Relaxed structures from a DFT study of the reaction O-H* + O-Hf(NEtMe)3* → (O)2Hf(NEtMe)2* + HNEtMe (later ligand exchange; following O-H* + Hf(NEtMe)4 → O-Hf(NEtMe)3* + HNEtMe; the grafted Hf is bonded to two O of the surface) on hydroxylated monoclinic HfO2(-111), with 2.3 terminal OH and 2.3 bridging OH per nm²

They can include metastable forms and reference structures, such as a clean host or a free molecule. Learned potentials proposed many of the starting structures, and made any amorphous part.

A slab (C6H26Hf37N2O78), relaxed in r2SCAN+rVV10 with the first 45 atoms held:
149
Lattice="11.8704 0 0 -4.9449 11.0328 0 0 0 30" pbc="T T F"
H 5.751 0.775 6.004
H 0.148 4.439 6
H 6.411 8.122 6.001
O 6.536 0.742 6.556
O 0.933 4.409 6.553
O 7.196 8.091 6.554
H 7.313 2.317 6.789
H 1.708 5.995 6.787
H -3.897 9.674 6.787
O 7.827 3.063 7.194
O 2.221 6.74 7.193
O -3.384 10.418 7.194
O 10.59 0.437 7.717
O 4.985 4.115 7.717
O -0.62 7.793 7.717
O 4.18 0.523 7.891
O -1.425 4.201 7.891
O 4.84 7.878 7.891
O 1.743 1.992 8.309
Hf 9.5 2.307 8.263
O 8.008 5.67 8.308
Hf 3.895 5.984 8.263
O 2.403 9.348 8.307
Hf -1.71 9.662 8.263
Hf 6.26 0.164 8.485
O 8.253 0.694 8.528
Hf 3.756 2.563 8.468
Hf 0.655 3.841 8.484
O 2.648 4.372 8.528
Hf -1.849 6.241 8.467
Hf 6.92 7.519 8.484
O -2.957 8.05 8.527
Hf 4.416 9.918 8.467
Hf 0.508 0.409 8.787
Hf 6.774 4.087 8.787
Hf 1.168 7.764 8.787
O 5.817 2.116 9.188
O 0.213 5.793 9.187
O 6.478 9.47 9.187
O -0.556 2.245 9.378
O 5.71 5.923 9.378
O 0.104 9.6 9.378
O 8.502 3.201 9.728
O 2.897 6.879 9.728
O -2.708 10.556 9.728
O 3.694 2.762 10.432
O -1.905 6.463 10.442
O 4.368 10.129 10.434
O 6.617 0.15 10.786
O 1.003 3.834 10.791
O 7.285 7.513 10.797
O 0.205 0.295 10.939
O 6.463 3.972 10.933
O 0.87 7.654 10.948
Hf 5.49 1.977 11.295
Hf -0.14 5.676 11.331
Hf 6.164 9.326 11.297
Hf -0.265 2.28 11.54
Hf 5.996 5.965 11.513
Hf 0.399 9.632 11.546
O 4.223 0.414 11.616
O -1.384 4.082 11.606
O 4.878 7.772 11.592
O 9.63 1.677 11.682
Hf 8.517 3.488 11.74
O 4.009 5.357 11.664
O -1.573 9.039 11.697
Hf 2.906 7.168 11.757
Hf -2.699 10.849 11.752
Hf 8.366 0.11 11.984
Hf 2.745 3.798 11.976
Hf -2.813 7.465 12.04
O 1.75 1.8 12.347
O 8.023 5.469 12.321
O 2.452 9.145 12.355
O 7.243 1.953 12.504
O 1.616 5.625 12.539
O -3.961 9.304 12.525
O 4.532 3 12.838
O 5.216 10.356 12.849
O -1.073 6.638 12.906
O 5.956 6.227 13.535
O -0.288 2.549 13.594
O 0.431 9.925 13.559
O 8.828 3.542 13.923
O 3.202 7.197 13.933
O -2.422 10.926 13.914
O 2.399 3.654 14.075
O -3.189 7.325 14.15
O 3.099 11.014 14.09
Hf 7.665 5.33 14.427
Hf 1.475 1.685 14.512
Hf 2.145 9.034 14.514
O 5.606 1.401 14.722
O 6.255 8.749 14.737
Hf 7.593 1.927 14.794
Hf 4.482 3.21 14.796
Hf 1.972 5.598 14.799
Hf -3.621 9.306 14.82
Hf 5.156 10.551 14.812
O -0.084 5.084 14.915
O 0.236 0.098 15.023
O 6.489 3.744 14.955
Hf -1.11 6.941 15.011
Hf 5.037 7.128 15.05
O 0.919 7.452 15.031
Hf -0.589 10.849 14.998
Hf -1.262 3.425 15.061
O -1.507 8.981 15.257
O 9.657 1.563 15.434
O 4.06 5.234 15.379
O 3.269 1.676 15.575
O 3.929 9.015 15.589
O 9.263 5.367 15.749
O 6.688 6.312 16.02
O 0.421 2.679 16.117
O 1.076 10.087 16.089
H 0.959 3.421 16.507
H 1.583 10.834 16.497
O 7.292 1.398 16.742
O 1.837 4.892 16.711
O -3.743 8.702 16.745
H 2.69 4.81 17.147
Hf 8.297 6.857 17.189
H 8.098 1.326 17.26
N -1.351 6.981 17.354
H -1.221 9.069 17.541
H -1.278 4.893 17.608
H 0.265 5.689 17.813
H 5.467 4.895 17.962
C -0.799 5.78 18.043
C -0.844 8.181 18.039
H 0.252 8.215 18.018
H 7.912 4.491 18.114
H 5.856 3.381 18.801
C 5.912 4.47 18.866
C 7.367 4.916 18.98
N 7.571 6.362 18.997
H -1.166 8.22 19.085
C -0.978 5.718 19.558
H 5.329 4.79 19.731
H 7.842 4.457 19.861
H -0.697 4.721 19.903
H -2.011 5.909 19.857
H -0.335 6.432 20.073
H 7.365 8.091 20.139
C 7.141 7.025 20.203
H 6.063 6.923 20.381
H 7.66 6.623 21.086

A slab (C6H26Hf37N2O78), relaxed in r2SCAN+rVV10 with the first 45 atoms held:
149
Lattice="11.8704 0 0 -4.9449 11.0328 0 0 0 30" pbc="T T F"
H 5.751 0.775 6.004
H 0.148 4.439 6
H 6.411 8.122 6.001
O 6.536 0.742 6.556
O 0.933 4.409 6.553
O 7.196 8.091 6.554
H 7.313 2.317 6.789
H 1.708 5.995 6.787
H -3.897 9.674 6.787
O 7.827 3.063 7.194
O 2.221 6.74 7.193
O -3.384 10.418 7.194
O 10.59 0.437 7.717
O 4.985 4.115 7.717
O -0.62 7.793 7.717
O 4.18 0.523 7.891
O -1.425 4.201 7.891
O 4.84 7.878 7.891
O 1.743 1.992 8.309
Hf 9.5 2.307 8.263
O 8.008 5.67 8.308
Hf 3.895 5.984 8.263
O 2.403 9.348 8.307
Hf -1.71 9.662 8.263
Hf 6.26 0.164 8.485
O 8.253 0.694 8.528
Hf 3.756 2.563 8.468
Hf 0.655 3.841 8.484
O 2.648 4.372 8.528
Hf -1.849 6.241 8.467
Hf 6.92 7.519 8.484
O -2.957 8.05 8.527
Hf 4.416 9.918 8.467
Hf 0.508 0.409 8.787
Hf 6.774 4.087 8.787
Hf 1.168 7.764 8.787
O 5.817 2.116 9.188
O 0.213 5.793 9.187
O 6.478 9.47 9.187
O -0.556 2.245 9.378
O 5.71 5.923 9.378
O 0.104 9.6 9.378
O 8.502 3.201 9.728
O 2.897 6.879 9.728
O -2.708 10.556 9.728
O 3.695 2.762 10.432
O -1.905 6.462 10.443
O 4.368 10.128 10.434
O 6.617 0.15 10.786
O 1.003 3.833 10.792
O 7.285 7.512 10.797
O 0.205 0.295 10.939
O 6.463 3.972 10.933
O 0.87 7.654 10.949
Hf 5.49 1.977 11.295
Hf -0.14 5.677 11.332
Hf 6.164 9.326 11.297
Hf -0.266 2.279 11.539
Hf 5.995 5.964 11.514
Hf 0.399 9.632 11.545
O 4.224 0.414 11.615
O -1.384 4.083 11.607
O 4.878 7.772 11.593
O 9.631 1.678 11.682
Hf 8.517 3.488 11.74
O 4.008 5.357 11.664
O -1.573 9.039 11.697
Hf 2.906 7.168 11.757
Hf -2.699 10.85 11.752
Hf 8.366 0.11 11.984
Hf 2.745 3.797 11.975
Hf -2.814 7.465 12.039
O 1.75 1.8 12.347
O 8.022 5.469 12.322
O 2.452 9.145 12.355
O 7.244 1.954 12.504
O 1.616 5.625 12.539
O -3.961 9.304 12.525
O 4.532 3.001 12.838
O 5.216 10.357 12.848
O -1.073 6.638 12.906
O 5.955 6.224 13.536
O -0.288 2.548 13.594
O 0.431 9.925 13.559
O 8.829 3.544 13.925
O 3.201 7.196 13.933
O -2.422 10.927 13.914
O 2.398 3.654 14.074
O -3.19 7.324 14.149
O 3.1 11.014 14.091
Hf 7.665 5.331 14.429
Hf 1.475 1.685 14.511
Hf 2.145 9.034 14.513
O 5.606 1.4 14.72
O 6.255 8.748 14.734
Hf 7.592 1.927 14.796
Hf 4.482 3.211 14.796
Hf 1.971 5.597 14.799
Hf -3.622 9.306 14.817
Hf 5.156 10.55 14.811
O -0.087 5.084 14.915
O 0.235 0.097 15.022
O 6.489 3.743 14.957
Hf -1.11 6.942 15.01
Hf 5.037 7.127 15.05
O 0.918 7.451 15.033
Hf -0.589 10.849 14.997
Hf -1.261 3.422 15.061
O -1.507 8.981 15.252
O 9.656 1.562 15.436
O 4.059 5.233 15.379
O 3.27 1.676 15.574
O 3.929 9.015 15.589
O 9.262 5.371 15.756
O 6.687 6.313 16.021
O 0.422 2.677 16.117
O 1.076 10.087 16.088
H 0.959 3.42 16.506
H 1.582 10.834 16.497
O 7.29 1.396 16.742
O 1.836 4.882 16.709
O -3.745 8.704 16.742
H 2.689 4.799 17.144
Hf 8.297 6.859 17.189
H 8.095 1.322 17.262
N -1.354 6.997 17.355
H -1.265 9.087 17.545
H -1.227 4.912 17.596
H 0.29 5.747 17.824
H 5.451 4.913 17.971
C -0.778 5.808 18.043
C -0.863 8.207 18.036
H 0.232 8.262 18.002
H 7.887 4.485 18.134
H 5.809 3.414 18.849
C 5.886 4.503 18.887
C 7.348 4.927 18.996
N 7.572 6.369 18.999
H -1.173 8.237 19.086
C -0.971 5.731 19.556
H 5.306 4.856 19.741
H -2.013 5.883 19.845
H 7.815 4.47 19.883
H -0.657 4.743 19.898
H -0.359 6.464 20.082
H 7.397 8.111 20.126
C 7.166 7.048 20.205
H 6.091 6.956 20.402
H 7.697 6.652 21.084

A slab (C6H26Hf37N2O78), relaxed in r2SCAN+rVV10 with the first 45 atoms held:
149
Lattice="11.8704 0 0 -4.9449 11.0328 0 0 0 30" pbc="T T F"
H 5.751 0.775 6.004
H 0.148 4.439 6
H 6.411 8.122 6.001
O 6.536 0.742 6.556
O 0.933 4.409 6.553
O 7.196 8.091 6.554
H 7.313 2.317 6.789
H 1.708 5.995 6.787
H -3.897 9.674 6.787
O 7.827 3.063 7.194
O 2.221 6.74 7.193
O -3.384 10.418 7.194
O 10.59 0.437 7.717
O 4.985 4.115 7.717
O -0.62 7.793 7.717
O 4.18 0.523 7.891
O -1.425 4.201 7.891
O 4.84 7.878 7.891
O 1.743 1.992 8.309
Hf 9.5 2.307 8.263
O 8.008 5.67 8.308
Hf 3.895 5.984 8.263
O 2.403 9.348 8.307
Hf -1.71 9.662 8.263
Hf 6.26 0.164 8.485
O 8.253 0.694 8.528
Hf 3.756 2.563 8.468
Hf 0.655 3.841 8.484
O 2.648 4.372 8.528
Hf -1.849 6.241 8.467
Hf 6.92 7.519 8.484
O -2.957 8.05 8.527
Hf 4.416 9.918 8.467
Hf 0.508 0.409 8.787
Hf 6.774 4.087 8.787
Hf 1.168 7.764 8.787
O 5.817 2.116 9.188
O 0.213 5.793 9.187
O 6.478 9.47 9.187
O -0.556 2.245 9.378
O 5.71 5.923 9.378
O 0.104 9.6 9.378
O 8.502 3.201 9.728
O 2.897 6.879 9.728
O -2.708 10.556 9.728
O 3.711 2.798 10.436
O -1.906 6.458 10.432
O 4.379 10.135 10.439
O 6.629 0.165 10.804
O 1.009 3.834 10.799
O 7.292 7.535 10.802
O 6.459 3.971 10.945
O 0.86 7.66 10.948
O 0.21 0.294 10.959
Hf 5.497 1.987 11.293
Hf -0.124 5.669 11.328
Hf 6.157 9.325 11.272
O 4.219 0.423 11.523
Hf 5.997 5.978 11.527
O 4.867 7.767 11.549
Hf -0.282 2.295 11.586
O -1.396 4.082 11.558
Hf 0.385 9.647 11.584
O 9.62 1.653 11.694
Hf 8.518 3.488 11.734
O 4.037 5.352 11.733
O -1.592 9.059 11.716
Hf -2.672 10.903 11.737
Hf 2.896 7.166 11.759
Hf 8.362 0.096 12.001
Hf 2.742 3.8 11.989
Hf -2.774 7.437 12.008
O 1.752 1.835 12.342
O 8.016 5.477 12.311
O 2.435 9.149 12.324
O 1.617 5.633 12.522
O 7.226 1.943 12.556
O -3.957 9.32 12.558
O 4.504 2.889 12.883
O -1.062 6.644 12.876
O 5.223 10.237 12.885
O -0.301 2.576 13.616
O 6.015 6.395 13.551
O 0.393 10.006 13.59
O 8.856 3.522 13.819
O 3.15 7.194 13.939
O -2.347 10.999 13.884
O 2.419 3.706 14.091
O -3.195 7.319 14.129
O 3.068 11.005 14.089
Hf 7.732 5.351 14.417
Hf 1.448 1.747 14.495
Hf 2.138 9.1 14.47
Hf -3.541 9.353 14.574
Hf 7.669 1.991 14.74
O 6.471 3.818 14.724
Hf 4.491 3.258 14.822
Hf 1.92 5.608 14.844
Hf 5.221 10.504 14.83
O -0.063 5.049 14.854
O 0.318 0.08 14.991
Hf -1.221 6.791 15.05
Hf 5 7.134 15.062
O 9.732 1.396 15.207
O 5.719 1.498 15.173
Hf -1.395 3.412 15.198
O 0.906 7.505 15.231
O 6.452 8.733 15.168
Hf -0.595 10.938 15.221
O -1.63 9.011 15.311
O 4.074 5.275 15.42
O 3.974 8.975 15.526
O 3.253 1.748 15.566
O 9.403 5.255 15.55
O 1.154 9.969 16.017
O 0.384 2.683 16.142
O 6.631 6.196 16.128
O 8.516 2.959 16.448
H 0.896 3.425 16.551
H 7.185 6.79 16.645
H 8.085 3.724 16.844
O 1.761 4.97 16.762
O -1.05 7.087 17.033
Hf 0.209 8.534 17.14
H 2.579 4.936 17.264
H -2.77 9.455 17.433
H 1.658 0.947 17.453
N -0.928 10.435 17.485
H 5.784 0.451 17.95
C -2.251 10.166 18.086
C 1.808 0.344 18.347
C 4.758 0.37 18.311
H 4.307 1.367 18.266
H 2.664 9.862 18.306
H 0.828 0.01 18.693
N 1.46 8.186 18.691
H 0.697 6.286 19.048
H -2.106 9.632 19.04
H 2.223 0.99 19.12
H 3.504 8.52 19.094
C 2.553 9.072 19.052
H 4.786 0.059 19.364
H 2.37 6.503 19.549
C 1.381 6.992 19.525
H 2.409 9.552 20.029
H -0.067 7.728 20.95
C 0.923 7.267 20.953
H 0.864 6.336 21.521
H 1.608 7.933 21.479

A slab (C6H26Hf37N2O78), relaxed in r2SCAN+rVV10 with the first 45 atoms held:
149
Lattice="11.8704 0 0 -4.9449 11.0328 0 0 0 30" pbc="T T F"
H 5.751 0.775 6.004
H 0.148 4.439 6
H 6.411 8.122 6.001
O 6.536 0.742 6.556
O 0.933 4.409 6.553
O 7.196 8.091 6.554
H 7.313 2.317 6.789
H 1.708 5.995 6.787
H -3.897 9.674 6.787
O 7.827 3.063 7.194
O 2.221 6.74 7.193
O -3.384 10.418 7.194
O 10.59 0.437 7.717
O 4.985 4.115 7.717
O -0.62 7.793 7.717
O 4.18 0.523 7.891
O -1.425 4.201 7.891
O 4.84 7.878 7.891
O 1.743 1.992 8.309
Hf 9.5 2.307 8.263
O 8.008 5.67 8.308
Hf 3.895 5.984 8.263
O 2.403 9.348 8.307
Hf -1.71 9.662 8.263
Hf 6.26 0.164 8.485
O 8.253 0.694 8.528
Hf 3.756 2.563 8.468
Hf 0.655 3.841 8.484
O 2.648 4.372 8.528
Hf -1.849 6.241 8.467
Hf 6.92 7.519 8.484
O -2.957 8.05 8.527
Hf 4.416 9.918 8.467
Hf 0.508 0.409 8.787
Hf 6.774 4.087 8.787
Hf 1.168 7.764 8.787
O 5.817 2.116 9.188
O 0.213 5.793 9.187
O 6.478 9.47 9.187
O -0.556 2.245 9.378
O 5.71 5.923 9.378
O 0.104 9.6 9.378
O 8.502 3.201 9.728
O 2.897 6.879 9.728
O -2.708 10.556 9.728
O 3.711 2.774 10.437
O -1.9 6.457 10.425
O 4.355 10.13 10.433
O 6.62 0.172 10.803
O 1.019 3.808 10.795
O 7.276 7.523 10.782
O 0.208 0.302 10.95
O 6.467 3.971 10.945
O 0.858 7.657 10.943
Hf 5.499 1.981 11.291
Hf -0.099 5.641 11.274
Hf 6.147 9.336 11.278
Hf 5.986 5.965 11.532
O 4.217 0.418 11.569
Hf -0.285 2.275 11.597
O -1.38 4.082 11.553
O 4.873 7.768 11.58
Hf 0.398 9.646 11.58
O 9.61 1.672 11.694
Hf 8.525 3.505 11.731
O 4.024 5.348 11.705
O -1.575 9.039 11.721
Hf 2.891 7.19 11.771
Hf -2.683 10.86 11.765
Hf 8.347 0.098 12.011
Hf 2.755 3.791 11.98
Hf -2.841 7.477 11.964
O 8.036 5.497 12.311
O 1.773 1.784 12.38
O 2.404 9.155 12.36
O 1.617 5.626 12.503
O -3.979 9.322 12.518
O 7.237 1.967 12.573
O -1.062 6.621 12.818
O 5.186 10.311 12.835
O 4.55 2.926 12.869
O -0.285 2.562 13.623
O 6.003 6.276 13.553
O 0.377 10.039 13.597
O 8.888 3.583 13.832
O 3.211 7.161 13.915
O -2.378 10.872 14.003
O 2.437 3.691 14.062
O -3.144 7.371 14.065
O 3.052 11.019 14.112
Hf 7.766 5.407 14.437
Hf 1.457 1.695 14.508
Hf 2.047 9.107 14.61
Hf 7.715 2.038 14.742
Hf -3.66 9.31 14.738
Hf 4.527 3.283 14.805
O 6.528 3.855 14.815
O -0.015 5.007 14.83
Hf 1.986 5.585 14.792
Hf -1.056 6.781 14.77
O 6.28 8.718 14.764
Hf 5.13 10.508 14.786
O 0.234 0.078 14.998
Hf 4.979 7.14 15.022
O 0.905 7.395 14.971
O 9.718 1.433 15.199
O 5.762 1.532 15.173
Hf -1.365 3.427 15.199
Hf -0.466 10.969 15.211
O 4.081 5.25 15.447
O -1.467 8.85 15.42
O 3.296 1.778 15.508
O -2.359 5.391 15.548
O 3.926 8.974 15.582
O 6.699 6.363 16.102
O 1.043 9.967 16.07
O 0.409 2.667 16.156
O 8.607 3.049 16.459
H 0.934 3.422 16.524
H 7.207 7.09 16.506
O 1.769 4.977 16.749
H 8.16 3.818 16.83
O -3.691 8.823 16.789
H 1.665 0.403 17.206
H 2.619 4.903 17.193
Hf -1.872 8.841 17.339
N -1.284 10.844 17.628
H 2.654 1.645 17.93
H -0.637 5.09 17.896
H 1.088 6.804 17.936
H 0.635 8.497 17.868
C 2.43 0.575 17.968
H -2.332 5.561 18.044
N -0.998 7.145 18.021
H 4.964 1.404 18.12
H 0.764 10.834 18.125
C 0.383 7.535 18.345
C 4.804 0.349 18.38
C -1.326 5.78 18.408
C 1.842 0.198 19.324
H -3.424 10.18 19.343
H 0.549 7.637 19.424
H 4.64 0.296 19.461
H 0.949 0.793 19.524
C -1.247 5.528 19.908
H 2.546 0.358 20.141
H -1.552 4.502 20.127
H -0.233 5.659 20.288
H -1.909 6.205 20.453
